Relaxed structures: amorphous Co57B24Fe19

A learned potential made each cell by melting and quenching, and DFT then relaxed it at 0 K.

A cell of the glass, with its volume free (B24Co56Fe19), relaxed in r2SCAN:
99
Lattice="9.8874 0 0 0 9.8874 0 0 0 9.8874" pbc="T T T"
Co 7.413 9.817 0.226
Fe 9.088 4.113 0.313
B 7.539 5.465 0.437
B 4.204 6.699 0.419
B 5.535 7.944 0.398
B 0.928 0.02 0.577
Co 0.765 2.126 0.688
Co 5.164 0.051 0.822
Co 4.719 2.704 0.819
Co 2.315 6.418 0.897
Co 2.88 0.65 0.99
B 9.14 0.725 1.016
Co 9.309 8.535 1.107
Co 5.829 6.058 1.219
Co 6.641 1.681 1.785
B 0.551 6.842 1.836
Co 1.878 8.553 1.808
Co 8.467 6.298 1.95
Co 6.822 4.055 2
Co 3.512 4.636 1.957
Co 8.92 2.507 2.147
Co 0.878 4.661 2.103
B 4.408 1.323 2.229
Fe 4.215 8.058 2.209
Co 6.789 8.132 2.211
Fe 2.461 2.533 2.421
Fe 0.771 0.589 2.666
Fe 8.174 0.139 2.809
B 6.662 6.037 3.062
Fe 2.265 6.619 3.275
Fe 5.124 3.032 3.402
Fe 8.645 4.515 3.406
Fe 5.605 0.178 3.471
Fe 9.859 8.063 3.52
Co 3.208 0.511 3.643
Co 4.594 5.712 3.621
B 1.91 8.893 3.814
Co 7.559 2.241 4.133
Co 0.425 2.825 4.112
Co 2.539 4.116 4.126
B 7.204 8.799 4.111
B 9.301 1.097 4.185
Co 8.033 6.893 4.346
Fe 0.457 5.661 4.546
Co 6.724 4.706 4.649
Co 5.851 7.437 4.557
Fe 3.672 8.075 4.716
B 2.301 2.141 4.808
Co 1.164 0.502 5.055
Co 4.321 1.946 5.365
B 8.55 3.617 5.405
Fe 8.665 9.307 5.368
Co 4.606 4.345 5.491
Fe 2.642 5.915 5.561
Co 1.353 8.039 5.597
B 9.437 7.216 5.721
Co 6.135 9.717 5.705
B 2.899 3.46 6.074
B 4.776 6.36 6.129
Fe 9.302 1.824 6.224
Fe 6.501 2.641 6.198
Co 8.579 5.446 6.194
Co 0.774 3.976 6.298
Co 3.788 9.784 6.3
B 5.151 8.07 6.412
Co 7.171 7.584 6.847
B 0.248 9.87 6.785
Fe 2.134 1.695 6.978
B 5.297 1.101 7.107
Co 6.154 4.921 7.116
Co 3.359 7.558 7.21
Co 7.569 0.644 7.414
Co 1.02 6.333 7.393
Co 3.537 5.18 7.501
Co 9.449 8.109 7.52
Co 8.218 3.456 7.588
Co 1.919 9.33 7.615
Co 4.448 2.971 7.65
B 2.309 3.617 7.717
B 9.781 4.757 8.099
Fe 5.671 9.098 8.281
Co 0.486 2.741 8.378
Co 7.961 5.75 8.354
B 7.889 8.83 8.445
Co 5.343 6.69 8.502
Co 3.845 0.786 8.661
Co 9.658 0.284 8.797
B 2.881 6.511 8.878
Fe 6.073 1.755 8.97
B 1.767 0.907 9.094
Co 1.645 4.798 9.215
Co 6.416 4.075 9.37
Co 1.243 8.093 9.366
Co 2.759 2.739 9.493
Co 8.272 2.096 9.586
Co 3.556 8.438 9.572
Co 4.13 4.758 9.665
Co 9.76 6.336 9.801
Co 7.451 7.459 9.781

A cell of the glass, with its volume free (B24Co58Fe19), relaxed in r2SCAN:
101
Lattice="9.9518 0 0 0 9.9518 0 0 0 9.9518" pbc="T T T"
Co 6.515 1.771 0.009
B 7.589 3.296 0.541
B 4.576 2.753 0.608
Co 7.207 5.205 0.632
Co 9.07 1.997 0.835
Co 7.509 8.232 0.776
Co 4.788 5.354 0.896
Co 2.726 1.81 1.013
Fe 4.816 8.179 1.008
B 1.694 9.807 1.24
Co 1.088 3.561 1.316
Co 5.008 0.836 1.429
B 9.937 5.41 1.38
Co 9.622 9.612 1.419
B 6.208 6.731 1.483
Co 2.242 5.712 1.634
B 0.868 1.44 1.702
Co 2.65 8.033 1.822
B 3.322 9.941 1.801
Co 7.398 0.451 1.894
Co 6.031 3.22 1.879
Co 0.411 7.412 2.048
Fe 3.6 3.847 2.254
Co 8.276 6.413 2.33
Co 8.52 3.88 2.391
B 8.463 8.429 2.719
Co 6.39 8.197 2.904
Co 6.327 5.336 2.982
Co 4.23 6.561 3.113
B 5.903 0.295 3.232
Co 1.941 0.485 3.232
Fe 9.353 1.584 3.235
Co 0.368 5.282 3.37
Co 4.202 9.126 3.361
Co 1.545 2.937 3.532
Fe 4.265 1.759 3.568
B 2.551 5.162 3.608
Co 7.056 2.268 3.812
B 5.395 3.733 3.785
Co 0.048 9.081 3.84
B 9.478 7.143 3.933
Fe 1.941 7.195 4.055
Fe 7.735 9.821 4.335
Co 7.425 6.895 4.448
Co 3.573 3.712 4.696
B 2.485 1.724 4.865
Co 9.595 3.385 4.858
Co 5.594 0.601 5.232
Co 5.318 5.459 5.168
B 3.381 5.991 5.25
Fe 5.299 8.08 5.213
Fe 7.641 4.616 5.306
Fe 3.018 9.689 5.328
Co 0.566 0.933 5.366
Co 1.588 4.88 5.354
Fe 5.762 3.08 5.741
Co 9.573 6.076 5.678
B 3.034 7.644 5.853
Co 8.683 8.254 5.851
Co 1.047 8.432 5.917
Co 8.094 1.938 6.022
Co 1.677 2.86 6.32
Co 3.911 1.871 6.39
Co 6.833 6.761 6.636
Co 7.012 9.569 6.783
Fe 3.816 4.383 6.975
B 0.035 1.95 7.072
B 5.971 4.935 7.084
Co 4.369 6.787 7.141
B 7.2 3.556 7.197
Fe 9.725 4.204 7.178
Co 1.963 6.176 7.177
Co 4.459 9.661 7.286
Fe 9.553 9.8 7.44
Co 2.042 0.745 7.499
Co 6.18 1.616 7.587
B 5.823 8.153 7.626
B 1.905 4.262 7.829
Co 0.012 7.281 7.801
Co 2.422 8.383 7.789
B 2.839 2.736 7.944
Fe 7.907 5.379 8.161
Co 7.827 7.994 8.337
Fe 8.433 2.424 8.445
B 4.519 5.356 8.688
B 4.409 8.169 8.721
Co 4.197 1.673 8.902
Co 1.004 2.756 8.88
Fe 5.884 3.824 9.015
Co 5.916 6.774 9.18
Co 8.123 0.258 9.34
Co 5.872 9.527 9.252
Fe 0.736 0.532 9.437
Fe 1.142 5.51 9.37
Co 3.193 3.987 9.544
Co 3.257 6.735 9.502
B 9.337 8.658 9.507
Fe 3.238 9.61 9.659
Co 9.209 4.22 9.828
Co 9.09 6.657 9.945
Co 1.218 8.113 9.851

A cell of the glass, with its volume free (B24Co56Fe19), relaxed in r2SCAN:
99
Lattice="9.8554 0 0 0 9.8554 0 0 0 9.8554" pbc="T T T"
Co 6.34 7.06 0.049
B 5.558 5.153 0.273
Co 6.439 3.026 0.393
Co 9.75 0.812 0.503
Co 8.98 3.388 0.631
Fe 3.409 4.282 0.611
Fe 6.162 0.305 0.703
Fe 4.218 8.038 0.812
Co 9.311 5.941 0.932
Co 2.131 6.551 0.886
Co 9.806 8.226 1.055
Co 2.103 9.226 1.081
B 7.987 1.71 1.249
Co 1.989 1.858 1.244
B 7.873 7.509 1.244
Co 4.437 1.908 1.313
B 3.99 0.005 1.626
Co 1.095 4.138 1.677
Co 7.115 5.452 1.694
Co 4.628 6.027 1.965
B 7.569 3.416 2.161
Co 5.471 3.891 2.298
Fe 8.198 9.579 2.284
Co 6.257 7.777 2.472
B 0.579 5.925 2.622
Co 0.689 0.243 2.746
Co 6.632 1.701 2.707
Co 3.067 3.36 2.798
Co 9.113 2.186 3.047
Co 1.259 7.793 2.952
Co 8.897 4.67 3.099
Co 8.594 7.128 3.088
Co 3.562 8.143 3.125
Co 5.283 9.736 3.134
Fe 3.039 0.846 3.225
B 1.378 2.193 3.157
Co 2.534 5.634 3.222
B 4.695 2.341 3.357
Fe 6.461 5.915 4.094
B 4.208 6.38 4.141
Co 1.047 3.854 4.196
Fe 6.953 3.537 4.33
B 1.883 9.2 4.292
Co 4.537 4.411 4.366
B 7.614 1.522 4.476
Co 7.306 9.323 4.503
Fe 9.641 8.769 4.618
Co 0.432 6.236 4.673
Co 5.558 1.461 4.873
B 8.377 5.144 4.942
Co 5.332 7.879 4.877
Co 1.04 1.236 4.971
Fe 3.169 2.537 5.08
Co 2.608 7.32 5.178
B 8.901 0.789 5.431
Fe 9.024 3.052 5.388
Co 3.512 9.794 5.368
Co 7.988 7.069 5.574
Co 2.546 4.994 5.656
Co 5.381 3.217 6.352
Fe 4.925 5.793 6.367
B 9.77 7.512 6.425
Co 1.365 9.039 6.403
Fe 5.771 9.644 6.423
B 4.294 1.501 6.585
Co 7.374 1.728 6.608
Co 9.609 5.226 6.629
Fe 1.277 3.311 6.676
Fe 7.117 4.819 6.664
Co 4.042 7.999 6.904
Co 8.436 9.16 6.866
B 3.471 3.114 7.138
B 3.11 6.282 7.134
Co 2.3 1.203 7.224
Co 9.797 1.275 7.236
Co 6.521 7.52 7.344
B 3.968 0.119 7.589
Co 1.362 6.878 7.606
Fe 8.859 3.376 7.907
B 6.968 0.065 8.069
B 6.781 3.084 8.079
Co 2.612 4.641 8.155
Fe 8.659 6.877 8.245
Co 5.489 1.497 8.345
B 5.99 5.846 8.317
Co 5.054 4.065 8.478
Fe 0.397 9.059 8.619
Co 2.745 8.739 8.686
Fe 5.277 8.872 8.761
Co 4.101 6.405 8.947
Co 7.929 1.509 9.038
Co 0.48 4.97 8.979
Co 3.337 2.33 9.064
Fe 1.011 2.693 9.148
Co 7.569 4.881 9.173
B 1.934 0.715 9.285
B 0.64 7.036 9.419
Co 7.913 8.831 9.446
B 3.865 0.385 9.738

A cell of the glass, with its volume free (B24Co58Fe19), relaxed in r2SCAN:
101
Lattice="9.9181 0 0 0 9.9181 0 0 0 9.9181" pbc="T T T"
B 4.858 3.367 0.002
Co 2.125 0.695 0.463
Co 0.49 2.352 0.572
Fe 2.663 3.291 0.56
B 7.829 5.005 0.793
Co 7.185 6.872 0.751
Co 1.064 8.425 0.76
Co 9.651 6.442 1.016
Fe 8.182 1.422 1.209
Fe 2.074 5.53 1.168
Co 8.601 8.764 1.236
Fe 6.406 9.076 1.163
Co 3.183 7.599 1.261
Fe 4.158 9.83 1.289
Co 6.556 3.259 1.429
Co 4.469 4.998 1.376
Co 4.29 2.278 1.738
Co 0.27 0.281 1.968
Co 9.033 3.985 1.968
B 1.129 3.629 2.1
Co 5.293 7.167 2.241
B 1.494 7.175 2.395
Co 6.138 1.085 2.518
B 9.816 2.16 2.521
Co 6.744 5.261 2.523
B 8.65 6.051 2.727
Co 2.054 1.681 2.756
B 3.997 8.463 3.025
Co 2.864 4.055 3.142
Co 9.739 7.947 3.116
Co 0.69 5.493 3.184
Co 2.057 9.043 3.221
B 5.708 8.891 3.299
B 4.956 5.34 3.387
Fe 7.867 9.792 3.386
Fe 3.196 6.487 3.496
Co 7.324 7.478 3.513
Co 7.998 2.366 3.594
Co 5.546 3.225 3.628
Co 4.22 0.542 3.708
B 3.502 2.421 4.011
Co 0.506 3.182 4.072
Co 8.27 4.625 4.19
Fe 0.14 0.702 4.307
B 9.178 6.47 4.546
B 6.374 1.564 4.692
B 6.284 4.971 4.658
B 2.066 5.098 4.79
Co 5.457 6.871 4.838
Co 1.254 7.074 4.948
Fe 3.513 8.566 5.085
Fe 4.275 4.482 5.162
B 1.181 9.005 5.18
Co 6.087 9.402 5.235
Fe 8.658 8.451 5.3
Co 2.302 0.835 5.401
B 8.856 3.023 5.432
Co 4.601 2.051 5.618
Co 2.327 3.258 5.645
Co 0.19 4.924 5.586
Co 8.074 1.023 5.655
Co 6.874 3.359 5.877
Co 3.343 6.393 6.006
Co 7.709 5.934 6.078
B 6.717 7.7 6.238
Co 0.403 2.072 6.435
Co 0.061 9.663 6.826
Fe 9.752 7.039 6.911
Co 3.981 0.107 7
Co 2.102 8.283 6.987
B 3.635 3.918 7.076
Fe 5.494 5.518 7.078
Co 4.845 7.902 7.102
Co 6.048 1.083 7.165
B 3.376 2.06 7.19
Co 9.039 3.918 7.313
Fe 1.731 5.33 7.254
Co 7.662 9.238 7.42
B 7.141 4.161 7.813
Co 5.291 3.191 7.919
Co 1.852 0.785 8.017
Fe 8.065 1.736 7.957
B 3.323 6.811 8.047
Fe 1.934 3.136 8.174
Co 6.839 7.174 8.256
B 0.02 2.483 8.515
B 1.014 8.897 8.609
Fe 8.562 5.69 8.81
Co 3.667 4.963 8.884
Co 5.596 9.363 8.924
Co 1.44 6.802 9.023
Fe 9.015 8.039 9.036
Fe 3.232 8.78 9.046
Co 3.971 1.453 9.113
Co 9.603 0.419 9.256
Co 0.574 4.498 9.532
Co 6.18 4.898 9.452
B 7.607 9.902 9.464
Co 8.243 3.384 9.593
Co 4.874 6.997 9.624
Co 6.204 1.583 9.762
